Relaxed structures from a DFT study of perovskite KTaO3; (001) film at -1% biaxial strain

They can include metastable forms, forms that only their symmetry keeps from distorting, and reference structures, such as a clean host or a free molecule. Many lattices were held, and may come from another functional. Learned potentials proposed many of the starting structures, and made any amorphous part.

A crystal, started in the perovskite structure (KTaO3), loosely relaxed in PBEsol while clamped as a (001) film:
{"group": "P4/mmm", "cell": {"a": 3.947, "c": 4.001}, "sites": [["K", "1a", 0, 0, 0], ["O", "1c", 0.5, 0.5, 0], ["O", "2e", 0, 0.5, 0.5], ["Ta", "1d", 0.5, 0.5, 0.5]]}

A crystal, started in the perovskite structure (KTaO3), relaxed in PBEsol while clamped as a (001) film:
{"group": "P4mm", "cell": {"a": 3.947, "c": 4.013}, "sites": [["K", "1a", 0, 0, 0.9978], ["O", "1b", 0.5, 0.5, 0.0074], ["O", "2c", 0, 0.5, 0.5086], ["Ta", "1b", 0.5, 0.5, 0.4912]]}

A crystal, started in the perovskite structure (KTaO3), relaxed in r2SCAN+rVV10 while clamped as a (001) film:
{"group": "P4mm", "cell": {"a": 3.942, "c": 4.003}, "sites": [["K", "1a", 0, 0, 0.9994], ["O", "1b", 0.5, 0.5, 0.0062], ["O", "2c", 0, 0.5, 0.5071], ["Ta", "1b", 0.5, 0.5, 0.4938]]}

A crystal, started in the perovskite structure (KTaO3), relaxed in LDA while clamped as a (001) film:
{"group": "P4mm", "cell": {"a": 3.918, "c": 3.973}, "sites": [["K", "1a", 0, 0, 0.0004], ["O", "1b", 0.5, 0.5, 0.0042], ["O", "2c", 0, 0.5, 0.5056], ["Ta", "1b", 0.5, 0.5, 0.4978]]}
